Relaxed structures from a DFT study of a regular Si-Si bond near the interface of Si4O5N2 on Si(001)

They can include metastable forms and reference structures, such as a clean host or a free molecule. Learned potentials proposed many of the starting structures, and made any amorphous part.

A reaction's end (FH7N22O54Si154), relaxed in r2SCAN:
238
Lattice="11.5491 0 0 0 11.5491 0 -0.5436 -0.5228 28.8671" pbc="T T T"
H 6.02 2.649 0.004
O 10.92 7.305 0.156
O 0.489 11.324 0.238
O 3.358 11.351 0.333
Si 10.392 11.402 0.418
F 7.93 1.052 0.606
Si 9.283 3.806 0.561
O 5.169 6.063 0.582
Si 5.001 11.303 0.626
Si 2.146 3.564 0.689
Si 4.581 7.578 0.65
Si 5.026 3.3 1.047
Si 9.486 7.451 1.023
Si 2.28 7.611 1.013
Si 1.892 11.368 1.115
Si 9.272 1.65 1.57
O 5.557 8.096 1.85
Si 9.599 9.593 1.942
Si 5.512 5.323 2.045
Si 1.788 5.55 2.027
Si 9.406 5.495 2.212
Si 5.446 1.444 2.261
Si 1.753 1.832 2.257
Si 5.58 9.696 2.287
Si 1.841 9.446 2.385
Si 7.565 1.779 3.339
Si 11.188 1.865 3.312
Si 7.435 5.621 3.433
Si 11.408 5.558 3.447
Si 7.66 9.687 3.384
Si 3.651 5.572 3.508
Si 11.357 9.475 3.521
Si 3.604 1.749 3.666
Si 3.717 9.597 3.733
Si 7.517 7.643 4.703
Si 11.347 -0.054 4.754
Si 7.574 -0.045 4.84
Si 7.487 3.685 4.787
Si 11.37 3.665 4.832
Si 11.364 7.513 4.812
Si 3.681 3.71 4.939
Si 3.711 7.54 4.87
Si 3.619 -0.091 5.073
Si 9.419 7.549 6.143
Si 5.645 -0.111 6.232
Si 9.48 -0.092 6.194
Si 1.718 3.7 6.241
Si 5.627 3.698 6.241
Si 9.429 3.723 6.175
Si 1.741 7.545 6.186
Si 5.651 7.57 6.183
Si 1.635 -0.105 6.252
Si 1.699 9.487 7.536
Si 9.443 9.496 7.515
Si 1.719 1.792 7.612
Si 5.62 1.78 7.604
Si 9.452 1.807 7.574
Si 1.738 5.643 7.584
Si 5.639 5.65 7.568
Si 9.423 5.648 7.551
Si 5.607 9.493 7.558
Si 3.671 1.764 8.926
Si 7.535 1.772 8.948
Si 3.688 5.65 8.927
Si 11.353 5.651 8.938
Si 3.638 9.504 8.876
Si 7.533 9.502 8.912
Si 11.352 9.493 8.911
Si 11.362 1.793 8.963
Si 7.532 5.644 8.955
Si 3.654 -0.158 10.288
Si -0.178 -0.149 10.316
Si 7.519 -0.148 10.324
Si -0.177 3.709 10.3
Si 3.68 3.689 10.266
Si 7.518 3.694 10.281
Si -0.179 7.601 10.287
Si 3.65 7.61 10.265
Si 7.526 7.596 10.286
Si 1.767 3.669 11.643
Si 5.594 3.695 11.634
Si 9.433 3.655 11.623
Si 9.455 7.617 11.638
Si 5.577 7.67 11.616
Si 1.759 -0.161 11.693
Si 5.56 -0.151 11.666
Si 9.452 -0.146 11.687
Si 1.741 7.572 11.668
Si 9.474 5.623 12.85
Si 5.532 5.705 12.854
Si 5.558 1.767 13.022
Si 1.75 5.596 12.971
Si 1.742 1.764 13.066
Si 9.439 1.769 13.061
Si 1.799 9.474 13.089
Si 5.61 9.533 13.117
Si 9.443 9.505 13.083
Si 7.51 5.78 14.052
Si -0.22 5.444 14.257
Si 3.689 5.68 14.317
Si -0.189 1.714 14.447
Si 7.475 1.73 14.388
Si 3.67 1.818 14.444
Si -0.157 9.427 14.406
Si 3.709 9.466 14.536
Si 7.55 9.631 14.522
Si 7.321 3.863 15.295
Si -0.131 7.37 15.535
Si 7.522 7.555 15.6
Si -0.189 -0.232 15.817
Si 3.732 -0.095 15.827
Si -0.27 3.617 15.843
Si 3.607 3.813 15.755
Si 3.728 7.479 15.882
Si 7.614 -0.01 16.066
Si 9.06 3.86 16.757
Si 5.617 4.447 16.811
Si 9.48 7.088 16.78
Si 1.678 6.881 16.935
Si 1.743 0.177 17.034
Si 5.772 6.801 16.956
H 1.725 1.675 17.053
Si 1.697 4.373 17.072
Si 5.575 -0.042 17.325
N 9.28 5.431 17.417
Si 9.674 -0.04 17.483
O 8.299 2.764 17.795
O 1.362 7.84 18.241
O 5.356 10.109 18.225
N 5.647 1.34 18.449
O 6.034 3.953 18.36
N 9.768 7.634 18.423
O 10.238 1.116 18.539
O 6.271 6.974 18.517
O 9.463 10.235 18.471
Si 6.896 2.599 18.622
O 1.978 3.709 18.558
Si 9.696 6.006 18.951
Si 1.839 -0.059 19.368
Si 9.378 8.935 19.429
O 11.127 5.437 19.462
N 3.554 -0.109 19.634
O 3.406 8.661 19.578
Si 4.42 9.933 19.567
Si 1.796 8.368 19.698
Si 4.536 1.315 19.809
Si 7.129 7.056 19.892
Si 10.863 1.32 20.041
N 1.04 1.483 19.96
Si 1.918 3.034 20.035
N 7.791 8.659 20.023
O 7.397 2.316 20.127
N 8.478 5.918 20.128
N 1.175 9.986 20.06
N 3.479 2.523 20.582
O 1.342 7.095 20.691
O 7.548 -0.309 20.82
Si 0.437 5.69 20.822
O 10.36 9.024 20.773
O 5.404 9.696 20.829
O 10.598 -0.005 20.921
O 10.138 2.503 20.891
H 6.139 6.826 20.945
O 1.32 4.287 20.981
Si 7.009 9.736 21.08
Si -0.112 10.191 21.186
Si 7.042 1.178 21.251
N 5.361 1.157 21.368
Si 9.002 5.631 21.732
N 10.738 5.835 22.035
H 2.892 0.528 22.106
Si 3.87 1.619 22.087
O 8.601 4.146 22.229
Si 9.248 2.669 22.261
O 8.001 1.639 22.469
O 8.09 6.677 22.569
O 7.316 9.26 22.614
O 0.538 10.363 22.673
Si 7.228 7.806 23.324
O 5.636 7.425 23.38
O 10.188 2.463 23.551
O 3.924 2.067 23.66
Si 10.957 6.123 23.722
H 1.245 4.676 23.761
O 10.826 7.713 24.046
Si 1.006 10.886 24.16
N 0.858 5.425 24.321
O 3.224 8.112 24.343
O 2.51 -0.065 24.38
H 7.02 4.397 24.36
O 9.637 5.518 24.476
O 0.068 0.565 24.612
Si 4.703 7.542 24.696
Si 3.585 1.033 24.914
Si 10.5 1.677 24.924
N 7.828 7.727 24.929
N 0.878 9.481 25.125
N 7.091 4.934 25.215
O 4.92 0.228 25.348
Si 8.378 6.074 25.337
Si 10.906 8.741 25.301
O 9.789 9.902 25.291
O 4.581 6.056 25.392
O 9.224 0.918 25.569
Si 2.194 8.508 25.556
N 5.381 8.645 25.829
O 11.025 2.788 25.964
Si 1.342 5.542 25.976
Si 7.069 8.825 26.037
N 7.307 10.538 25.979
O 3.093 1.931 26.179
Si 5.714 5.202 26.195
O 1.81 7.072 26.213
Si 8.946 10.987 26.172
O 2.471 4.459 26.427
Si 5.973 -0.08 26.562
O 10.854 7.918 26.689
O 2.956 9.394 26.663
N 5.077 3.723 26.847
O 6.586 1.377 26.981
N -0.01 5.259 27.011
N 8.857 6.151 26.961
Si 3.389 3.282 27.059
Si 4.462 9.164 27.175
Si -0.416 3.617 27.34
O 6.283 6.082 27.434
Si 10.45 6.522 27.422
O 7.467 8.4 27.557
Si 6.217 2.765 27.68
O 9.372 10.891 27.723
N 5.12 10.626 27.846
Si 7.632 6.819 27.973
O 0.716 2.859 28.203
O 4.404 7.968 28.247
O 9.83 3.553 28.258
O 7.362 3.505 28.496
H 1.212 7.33 28.526
N 3.184 2.987 28.78

A reaction's end (FH7N22O54Si154), relaxed in r2SCAN:
238
Lattice="11.5491 0 0 0 11.5491 0 -0.5436 -0.5228 28.8671" pbc="T T T"
O 10.913 7.292 0.169
O 3.309 11.288 0.348
O 0.349 11.271 0.404
Si 10.263 11.389 0.534
Si 9.31 3.831 0.571
O 5.152 6.022 0.59
Si 4.952 11.243 0.634
Si 2.215 3.565 0.655
Si 4.577 7.535 0.65
Si 5.214 3.285 0.825
Si 9.465 7.439 1.008
Si 2.277 7.591 1.014
Si 1.842 11.324 1.129
Si 9.548 1.779 1.821
O 5.56 8.065 1.838
Si 5.475 5.237 2.037
Si 1.788 5.528 2.014
Si 9.53 9.559 1.984
Si 5.485 1.456 2.133
Si 1.835 1.819 2.214
Si 9.378 5.505 2.227
Si 5.539 9.653 2.296
Si 1.824 9.408 2.4
Si 7.577 1.715 3.272
Si 11.353 1.852 3.406
Si 7.391 5.596 3.42
Si 11.401 5.55 3.427
Si 7.608 9.635 3.413
Si 3.647 5.55 3.501
Si 11.334 9.443 3.518
Si 3.691 1.717 3.622
Si 3.695 9.55 3.751
Si 7.492 3.642 4.739
Si 7.495 7.594 4.719
Si 7.579 -0.073 4.826
Si 11.353 7.489 4.816
Si 11.362 11.44 4.781
Si 3.694 3.677 4.912
Si 11.378 3.693 4.858
Si 3.698 7.498 4.88
Si 3.64 11.441 5.049
Si 9.406 7.521 6.144
Si 9.477 -0.112 6.194
Si 1.743 3.676 6.237
Si 5.638 3.665 6.217
Si 9.414 3.693 6.164
Si 1.733 7.524 6.19
Si 5.636 7.541 6.194
Si 5.653 11.421 6.225
Si 1.666 11.428 6.252
Si 9.418 5.62 7.546
Si 1.707 9.468 7.535
Si 9.444 9.472 7.511
Si 1.722 1.774 7.613
Si 5.622 1.761 7.597
Si 9.454 1.787 7.573
Si 1.742 5.62 7.581
Si 5.644 5.615 7.561
Si 5.613 9.474 7.553
Si 3.676 1.748 8.924
Si 7.535 1.755 8.945
Si 3.694 5.626 8.921
Si 11.353 5.625 8.93
Si 3.645 9.49 8.873
Si 7.536 9.485 8.91
Si 11.356 9.48 8.905
Si 11.363 1.775 8.96
Si 7.532 5.622 8.954
Si -0.176 -0.166 10.314
Si 3.657 -0.173 10.286
Si 7.522 -0.165 10.321
Si -0.176 3.69 10.298
Si 3.682 3.671 10.265
Si 7.521 3.676 10.28
Si -0.175 7.583 10.275
Si 3.658 7.592 10.257
Si 7.53 7.578 10.281
Si 9.436 3.641 11.621
Si 1.77 3.655 11.64
Si 5.597 3.682 11.632
Si 9.461 7.605 11.631
Si 5.582 7.658 11.611
Si 1.762 -0.173 11.689
Si 5.564 -0.163 11.664
Si 9.454 -0.158 11.684
Si 1.746 7.558 11.658
Si 9.479 5.612 12.844
Si 5.536 5.693 12.849
Si 5.562 1.755 13.019
Si 1.755 5.585 12.965
Si 1.745 1.753 13.063
Si 9.442 1.758 13.059
Si 1.801 9.461 13.084
Si 5.614 9.522 13.114
Si 9.448 9.493 13.078
Si 7.514 5.775 14.044
Si -0.215 5.437 14.25
Si 3.694 5.671 14.311
Si -0.186 1.708 14.444
Si 7.479 1.724 14.386
Si 3.674 1.811 14.44
Si -0.154 9.422 14.405
Si 3.712 9.459 14.53
Si 7.555 9.626 14.519
Si 7.327 3.86 15.289
Si -0.126 7.363 15.528
Si 7.528 7.549 15.592
Si -0.186 -0.234 15.818
Si 3.735 -0.101 15.821
Si -0.265 3.613 15.838
Si 3.611 3.806 15.751
Si 3.733 7.472 15.874
Si 7.622 -0.013 16.064
Si 9.066 3.86 16.751
Si 5.622 4.447 16.804
Si 9.486 7.085 16.776
Si 1.684 6.876 16.928
Si 1.748 0.18 17.028
H 1.733 1.678 17.039
Si 5.778 6.8 16.951
Si 1.701 4.369 17.069
Si 5.58 -0.041 17.317
N 9.285 5.429 17.414
Si 9.68 -0.034 17.49
O 8.303 2.76 17.782
O 1.371 7.84 18.229
O 5.363 10.11 18.215
N 5.649 1.345 18.435
O 6.042 3.955 18.351
N 9.773 7.636 18.414
O 6.278 6.979 18.51
O 9.472 10.235 18.468
O 10.236 1.118 18.554
Si 6.901 2.6 18.612
O 1.979 3.708 18.555
Si 9.698 6.009 18.948
Si 1.842 -0.054 19.363
Si 9.386 8.935 19.425
O 11.128 5.44 19.462
N 3.558 -0.106 19.62
O 3.416 8.663 19.566
Si 4.426 9.938 19.558
Si 1.806 8.371 19.686
Si 4.537 1.319 19.798
Si 7.132 7.065 19.889
N 1.042 1.485 19.961
Si 1.92 3.036 20.036
N 7.797 8.667 20.017
N 1.181 9.987 20.041
Si 10.865 1.318 20.058
O 7.405 2.321 20.115
N 8.482 5.931 20.124
N 3.482 2.523 20.576
O 1.354 7.1 20.679
O 7.56 -0.299 20.806
Si 0.441 5.7 20.82
O 10.372 9.018 20.764
O 5.412 9.705 20.819
O 10.61 -0.014 20.932
O 10.146 2.496 20.92
H 6.14 6.837 20.939
O 1.321 4.293 20.978
Si 7.017 9.748 21.073
Si 7.046 1.185 21.24
Si -0.096 10.182 21.182
N 5.366 1.155 21.349
Si 9.009 5.656 21.731
N 10.745 5.872 22.033
H 2.9 0.522 22.095
Si 3.88 1.611 22.08
O 8.6 4.169 22.213
Si 9.234 2.688 22.274
O 7.988 1.655 22.466
O 8.101 6.709 22.562
O 7.322 9.283 22.609
O 0.576 10.331 22.658
Si 7.233 7.83 23.324
O 5.644 7.444 23.372
O 3.957 2.051 23.649
O 10.126 2.515 23.598
H 1.238 4.716 23.75
Si 10.96 6.171 23.721
O 10.8 7.754 24.081
Si 1.003 10.9 24.148
H 7.079 4.395 24.334
N 0.863 5.47 24.312
O 3.23 8.109 24.339
O 2.501 -0.041 24.377
O 0.009 0.572 24.483
O 9.648 5.541 24.461
Si 4.709 7.53 24.691
Si 3.578 1.052 24.922
Si 10.484 1.678 24.929
N 7.839 7.761 24.927
N 0.876 9.502 25.125
N 7.114 4.967 25.166
Si 8.389 6.099 25.319
O 4.905 0.276 25.436
O 4.604 6.043 25.374
Si 10.909 8.768 25.352
O 9.788 9.923 25.447
Si 2.196 8.526 25.543
O 9.227 0.934 25.631
N 5.383 8.633 25.828
O 11.037 2.776 25.978
Si 1.356 5.568 25.965
Si 7.065 8.846 26.041
N 7.277 10.568 26.032
O 3.043 1.995 26.126
Si 5.741 5.164 26.164
O 1.805 7.098 26.213
Si 8.908 11.026 26.264
O 2.491 4.502 26.409
Si 5.932 -0.073 26.662
O 10.886 7.923 26.728
O 2.962 9.392 26.658
N 5.115 3.691 26.796
N 8.875 6.16 26.946
Si 3.425 3.318 27.014
N 0.012 5.263 27.014
F 0.941 0.37 27.118
Si 4.454 9.112 27.177
O 6.493 1.308 27.302
Si -0.386 3.626 27.338
H 0.988 1.262 27.413
O 6.298 6.05 27.417
Si 10.462 6.521 27.431
O 7.465 8.392 27.558
Si 6.097 2.766 27.925
Si 7.632 6.805 27.95
N 5.104 10.544 27.892
O 9.218 11.007 27.86
O 0.761 2.812 28.161
O 4.376 7.894 28.223
O 9.933 3.577 28.351
O 7.463 3.452 28.455
H 1.209 7.322 28.53
N 3.206 2.995 28.727

A reaction's end (FH7N22O54Si154), relaxed in r2SCAN:
238
Lattice="11.5491 0 0 0 11.5491 0 -0.5436 -0.5228 28.8671" pbc="T T T"
H 6.194 2.908 0.215
O 10.91 7.294 0.167
O 3.197 11.126 0.246
O 0.332 11.371 0.289
Si 4.841 11.454 0.361
Si 10.239 11.408 0.48
Si 9.314 3.832 0.584
O 5.235 6.06 0.649
Si 4.583 7.546 0.636
Si 2.172 3.619 0.676
Si 9.459 7.46 0.997
Si 2.275 7.61 1.021
Si 5.004 3.334 1.128
Si 1.797 11.316 1.08
Si 9.504 1.783 1.821
O 5.563 8.196 1.757
Si 1.745 5.568 2.036
Si 9.506 9.594 1.96
Si 5.486 5.338 2.129
Si 5.488 9.826 2.106
Si 1.834 1.82 2.197
Si 9.34 5.533 2.225
Si 5.422 1.419 2.278
Si 1.768 9.434 2.393
Si 7.541 1.787 3.317
Si 7.534 9.73 3.338
Si 11.337 1.868 3.388
Si 11.361 5.584 3.44
Si 3.601 5.617 3.531
Si 7.399 5.659 3.481
Si 11.291 9.469 3.518
Si 3.623 1.779 3.701
Si 3.694 9.646 3.665
Si 7.465 7.698 4.701
Si 11.335 -0.082 4.781
Si 7.558 -0.033 4.825
Si 7.482 3.696 4.783
Si 11.312 7.525 4.825
Si 3.674 7.604 4.848
Si 11.354 3.714 4.852
Si 3.652 3.748 4.954
Si 3.598 -0.084 5.066
Si 9.369 7.578 6.146
Si 5.627 -0.091 6.221
Si 9.453 -0.077 6.197
Si 5.611 3.71 6.236
Si 9.405 3.733 6.186
Si 1.711 7.578 6.176
Si 5.608 7.597 6.179
Si 1.63 -0.095 6.266
Si 1.703 3.725 6.26
Si 9.397 5.67 7.55
Si 1.677 9.5 7.549
Si 9.425 9.514 7.524
Si 1.699 1.808 7.618
Si 5.601 1.794 7.6
Si 9.436 1.818 7.582
Si 1.716 5.677 7.583
Si 5.622 5.669 7.557
Si 5.592 9.515 7.556
Si 3.657 1.779 8.927
Si 7.515 1.785 8.95
Si 3.673 5.665 8.92
Si 11.332 5.676 8.937
Si 3.625 9.522 8.877
Si 7.514 9.518 8.916
Si 11.334 9.512 8.922
Si 11.346 1.807 8.97
Si 7.51 5.659 8.954
Si -0.189 -0.134 10.325
Si 3.643 -0.143 10.289
Si 7.507 -0.134 10.328
Si -0.19 3.729 10.298
Si 3.668 3.705 10.263
Si 7.504 3.708 10.281
Si -0.193 7.618 10.293
Si 3.643 7.623 10.262
Si 7.516 7.61 10.287
Si 1.757 3.683 11.641
Si 5.581 3.708 11.635
Si 9.422 3.669 11.622
Si 9.443 7.629 11.642
Si 5.568 7.682 11.616
Si 1.752 -0.149 11.696
Si 5.549 -0.138 11.669
Si 9.441 -0.133 11.691
Si 1.735 7.583 11.666
Si 9.469 5.634 12.852
Si 5.527 5.717 12.855
Si 5.553 1.779 13.024
Si 1.747 5.608 12.972
Si 1.739 1.777 13.065
Si 9.434 1.783 13.062
Si 1.798 9.484 13.089
Si 5.605 9.543 13.118
Si 9.437 9.516 13.085
Si 7.505 5.79 14.053
Si -0.222 5.452 14.256
Si 3.687 5.69 14.32
Si -0.19 1.722 14.446
Si 7.472 1.741 14.388
Si 3.667 1.828 14.446
Si -0.158 9.436 14.403
Si 3.707 9.474 14.539
Si 7.546 9.64 14.524
Si 7.322 3.872 15.297
Si -0.125 7.379 15.53
Si 7.524 7.564 15.601
Si -0.185 -0.226 15.817
Si 3.735 -0.087 15.827
Si -0.265 3.623 15.841
Si 3.61 3.821 15.756
Si 3.731 7.487 15.888
Si 7.62 -0.002 16.064
Si 9.069 3.867 16.751
Si 5.622 4.449 16.818
Si 9.489 7.098 16.776
Si 1.68 6.888 16.937
Si 1.748 0.177 17.037
Si 5.78 6.803 16.959
H 1.726 1.675 17.059
Si 1.703 4.378 17.075
Si 5.583 -0.036 17.32
N 9.302 5.439 17.404
Si 9.682 -0.037 17.485
O 8.31 2.771 17.791
O 1.361 7.85 18.24
O 5.371 10.11 18.214
N 5.658 1.342 18.447
O 6.045 3.952 18.365
N 9.789 7.639 18.418
O 10.25 1.122 18.536
O 6.295 6.969 18.515
O 9.471 10.239 18.474
Si 6.91 2.598 18.622
O 1.992 3.703 18.555
Si 9.729 6.007 18.938
Si 1.856 -0.061 19.373
Si 9.395 8.935 19.43
O 11.161 5.441 19.451
N 3.571 -0.111 19.629
O 3.42 8.661 19.558
Si 4.436 9.93 19.556
Si 1.813 8.371 19.696
Si 4.552 1.312 19.812
Si 7.16 7.038 19.888
Si 10.88 1.319 20.037
N 1.058 1.48 19.96
Si 1.939 3.029 20.034
N 7.811 8.645 20.024
O 7.422 2.297 20.12
N 8.513 5.899 20.111
N 1.196 9.986 20.073
N 3.497 2.517 20.585
O 1.374 7.094 20.687
O 7.563 -0.326 20.829
Si 0.469 5.689 20.815
O 10.38 9.023 20.774
O 5.416 9.684 20.818
O 10.605 -0.01 20.907
O 10.167 2.498 20.901
H 6.171 6.794 20.937
O 1.348 4.286 20.977
Si 7.02 9.718 21.081
Si 7.061 1.166 21.25
Si -0.098 10.195 21.192
N 5.38 1.153 21.367
Si 9.046 5.612 21.713
N 10.777 5.834 22.029
H 2.917 0.518 22.11
Si 3.89 1.613 22.095
O 8.636 4.133 22.223
Si 9.273 2.654 22.269
O 8.02 1.63 22.467
O 8.14 6.664 22.534
O 7.31 9.228 22.613
O 0.535 10.396 22.683
O 5.673 7.324 23.322
Si 7.251 7.759 23.297
O 10.197 2.436 23.569
O 3.942 2.068 23.664
H 1.31 4.693 23.746
Si 10.991 6.111 23.722
O 10.837 7.694 24.083
Si 1.01 10.896 24.18
H 7.075 4.36 24.317
N 0.889 5.409 24.323
O 3.243 8.004 24.285
O 2.505 -0.035 24.39
O 9.675 5.476 24.453
Si 4.725 7.423 24.63
O 0.054 0.548 24.675
Si 3.571 1.068 24.94
N 7.873 7.679 24.891
Si 10.474 1.658 24.955
N 0.906 9.464 25.106
N 7.146 4.874 25.187
O 4.622 5.936 25.326
Si 8.418 6.029 25.314
Si 10.937 8.727 25.337
O 4.907 0.283 25.411
O 9.823 9.893 25.411
Si 2.232 8.477 25.494
O 9.186 0.896 25.575
N 5.415 8.511 25.755
N 7.286 10.488 25.919
O 10.941 2.775 26.017
Si 1.379 5.54 25.977
Si 7.085 8.768 25.982
O 3.029 1.995 26.156
Si 5.76 5.115 26.161
O 1.817 7.077 26.199
Si 8.896 10.977 26.201
O 2.534 4.503 26.446
Si 5.943 -0.182 26.585
O 3.035 9.365 26.559
O 10.889 7.908 26.726
N 5.131 3.631 26.831
N 8.895 6.11 26.942
N 0.027 5.251 27.015
Si 3.41 3.294 27.084
Si 4.502 8.992 27.113
O 6.582 1.208 27.206
Si -0.371 3.615 27.366
O 6.315 6.002 27.404
Si 10.476 6.503 27.432
O 7.488 8.347 27.504
Si 6.252 2.692 27.707
N 5.22 10.362 27.805
O 9.17 10.988 27.806
Si 7.647 6.774 27.931
O 4.312 7.745 28.102
O 0.811 2.846 28.151
F 4.113 0.838 28.382
O 7.515 3.416 28.366
O 9.987 3.6 28.433
H 1.213 7.321 28.53
N 3.219 3.169 28.828

A reaction's end (FH7N22O54Si154), relaxed in r2SCAN:
238
Lattice="11.5491 0 0 0 11.5491 0 -0.5436 -0.5228 28.8671" pbc="T T T"
O 10.912 7.307 0.164
O 3.316 11.247 0.373
O 0.363 11.293 0.392
Si 10.275 11.4 0.533
Si 9.304 3.84 0.558
O 5.136 6.022 0.586
Si 2.2 3.559 0.658
Si 4.565 7.536 0.651
Si 4.962 11.24 0.652
Si 5.19 3.282 0.826
Si 9.469 7.448 1.01
Si 2.27 7.587 1.034
Si 1.841 11.331 1.151
Si 9.556 1.789 1.815
O 5.579 8.07 1.811
Si 5.469 5.237 2.032
Si 1.799 5.52 2.033
Si 9.539 9.567 1.986
Si 5.484 1.461 2.141
Si 1.843 1.823 2.229
Si 9.389 5.509 2.223
Si 5.554 9.648 2.299
Si 1.818 9.409 2.412
Si 7.583 1.717 3.268
Si 11.355 1.852 3.409
Si 7.395 5.595 3.41
Si 11.406 5.552 3.433
Si 7.619 9.634 3.418
Si 3.655 5.556 3.512
Si 11.333 9.443 3.53
Si 3.696 1.717 3.636
Si 3.702 9.549 3.749
Si 7.496 3.645 4.737
Si 7.5 7.59 4.717
Si 7.583 -0.07 4.827
Si 11.354 7.487 4.824
Si 11.363 11.443 4.787
Si 3.701 3.68 4.919
Si 11.379 3.694 4.861
Si 3.704 7.501 4.887
Si 3.647 11.437 5.053
Si 9.408 7.52 6.148
Si 9.479 -0.11 6.199
Si 1.746 3.677 6.239
Si 5.645 3.666 6.22
Si 9.415 3.694 6.165
Si 1.736 7.526 6.193
Si 5.644 7.543 6.197
Si 5.659 11.422 6.228
Si 1.67 11.428 6.254
Si 9.419 5.619 7.549
Si 1.709 9.469 7.538
Si 9.445 9.472 7.513
Si 1.726 1.774 7.614
Si 5.627 1.762 7.599
Si 9.455 1.789 7.575
Si 1.746 5.621 7.583
Si 5.649 5.617 7.562
Si 5.62 9.475 7.556
Si 3.68 1.749 8.925
Si 7.537 1.755 8.948
Si 3.698 5.627 8.922
Si 11.355 5.625 8.931
Si 3.649 9.491 8.873
Si 7.539 9.485 8.914
Si 11.358 9.481 8.906
Si 11.367 1.776 8.961
Si 7.535 5.623 8.957
Si -0.174 -0.165 10.314
Si 3.66 -0.172 10.286
Si 7.525 -0.164 10.324
Si -0.173 3.691 10.299
Si 3.685 3.672 10.266
Si 7.522 3.676 10.283
Si -0.173 7.583 10.275
Si 3.661 7.593 10.257
Si 7.533 7.578 10.284
Si 9.438 3.641 11.621
Si 1.772 3.655 11.64
Si 5.598 3.682 11.633
Si 9.464 7.605 11.632
Si 5.583 7.658 11.612
Si 1.764 -0.173 11.689
Si 5.566 -0.163 11.665
Si 9.457 -0.157 11.685
Si 1.748 7.558 11.657
Si 9.48 5.612 12.844
Si 5.537 5.694 12.85
Si 5.563 1.756 13.02
Si 1.756 5.585 12.965
Si 1.747 1.753 13.062
Si 9.443 1.758 13.059
Si 1.803 9.461 13.082
Si 5.616 9.521 13.114
Si 9.45 9.493 13.078
Si 7.515 5.775 14.044
Si -0.214 5.438 14.25
Si 3.694 5.671 14.311
Si -0.184 1.708 14.443
Si 7.48 1.724 14.385
Si 3.675 1.81 14.44
Si -0.153 9.42 14.403
Si 3.712 9.458 14.529
Si 7.557 9.624 14.517
Si 7.328 3.859 15.287
Si -0.126 7.363 15.528
Si 7.528 7.548 15.593
Si -0.186 -0.235 15.815
Si 3.736 -0.103 15.819
Si -0.265 3.612 15.836
Si 3.611 3.806 15.75
Si 3.733 7.472 15.875
Si 7.623 -0.016 16.06
Si 9.067 3.858 16.748
Si 5.623 4.445 16.802
Si 9.486 7.082 16.776
Si 1.683 6.875 16.927
Si 1.747 0.179 17.025
H 1.732 1.677 17.035
Si 5.778 6.798 16.951
Si 1.701 4.37 17.065
Si 5.581 -0.046 17.312
N 9.284 5.427 17.414
Si 9.68 -0.037 17.485
O 8.304 2.757 17.777
O 1.369 7.837 18.23
O 5.363 10.107 18.213
O 6.043 3.953 18.349
N 5.651 1.343 18.427
N 9.771 7.632 18.415
O 10.237 1.118 18.546
O 6.277 6.974 18.511
O 9.472 10.233 18.465
Si 6.902 2.597 18.606
O 1.975 3.71 18.552
Si 9.696 6.005 18.95
Si 1.841 -0.055 19.358
Si 9.384 8.933 19.423
O 11.126 5.438 19.463
N 3.557 -0.107 19.613
O 3.413 8.662 19.566
Si 4.426 9.936 19.555
Si 1.804 8.37 19.686
Si 4.538 1.317 19.787
Si 7.131 7.061 19.889
Si 10.863 1.32 20.05
N 1.041 1.485 19.957
Si 1.919 3.036 20.031
N 7.795 8.663 20.015
N 1.18 9.987 20.041
O 7.407 2.317 20.109
N 8.48 5.926 20.126
N 3.483 2.523 20.565
O 1.351 7.099 20.681
O 7.561 -0.303 20.803
Si 0.439 5.699 20.821
O 10.37 9.018 20.763
O 5.41 9.703 20.817
O 10.603 -0.012 20.92
O 10.144 2.498 20.912
H 6.139 6.834 20.94
O 1.322 4.293 20.977
Si 7.015 9.745 21.07
Si 7.047 1.182 21.233
Si -0.101 10.186 21.176
N 5.367 1.152 21.337
Si 9.007 5.65 21.733
N 10.743 5.869 22.034
H 2.898 0.525 22.085
Si 3.881 1.61 22.067
O 8.606 4.162 22.221
Si 9.239 2.68 22.273
O 7.988 1.651 22.46
O 8.099 6.704 22.565
O 7.32 9.281 22.606
O 0.565 10.35 22.653
Si 7.232 7.829 23.323
O 5.643 7.442 23.371
O 3.963 2.051 23.634
O 10.141 2.486 23.587
H 1.264 4.758 23.741
Si 10.952 6.172 23.722
O 10.779 7.758 24.068
Si 1.006 10.902 24.142
N 0.86 5.486 24.316
O 3.234 8.103 24.334
O 2.512 -0.05 24.362
H 7.076 4.387 24.352
O 0.024 0.561 24.534
O 9.642 5.544 24.467
Si 4.713 7.524 24.691
Si 3.58 1.06 24.907
Si 10.494 1.681 24.94
N 7.827 7.765 24.93
N 0.876 9.486 25.102
N 7.108 4.967 25.178
Si 8.381 6.101 25.325
Si 10.899 8.768 25.339
O 4.901 0.277 25.434
O 4.602 6.043 25.378
O 9.787 9.93 25.441
Si 2.188 8.507 25.52
O 9.23 0.939 25.638
N 5.368 8.639 25.829
O 11.05 2.788 25.967
Si 1.346 5.568 25.973
Si 7.054 8.851 26.045
N 7.273 10.572 26.035
O 3.046 2.005 26.099
Si 5.733 5.161 26.177
O 1.819 7.097 26.224
Si 8.907 11.03 26.264
O 2.48 4.503 26.414
O 2.94 9.422 26.639
Si 5.928 -0.065 26.661
O 10.889 7.927 26.717
N 5.099 3.694 26.805
N 8.865 6.178 26.95
Si 3.404 3.309 27.015
N -0.003 5.27 27.007
F 1.35 0.003 27.095
H 1.933 10.813 27.057
Si 4.444 9.12 27.178
O 6.488 1.314 27.306
Si -0.394 3.623 27.34
O 6.287 6.058 27.424
Si 10.456 6.527 27.427
O 7.443 8.4 27.564
Si 6.074 2.767 27.935
N 5.087 10.552 27.889
O 9.224 11 27.858
Si 7.623 6.813 27.957
O 0.712 2.861 28.22
O 4.324 7.898 28.209
O 9.864 3.583 28.278
O 7.419 3.465 28.497
H 1.207 7.315 28.546
N 3.188 2.985 28.726
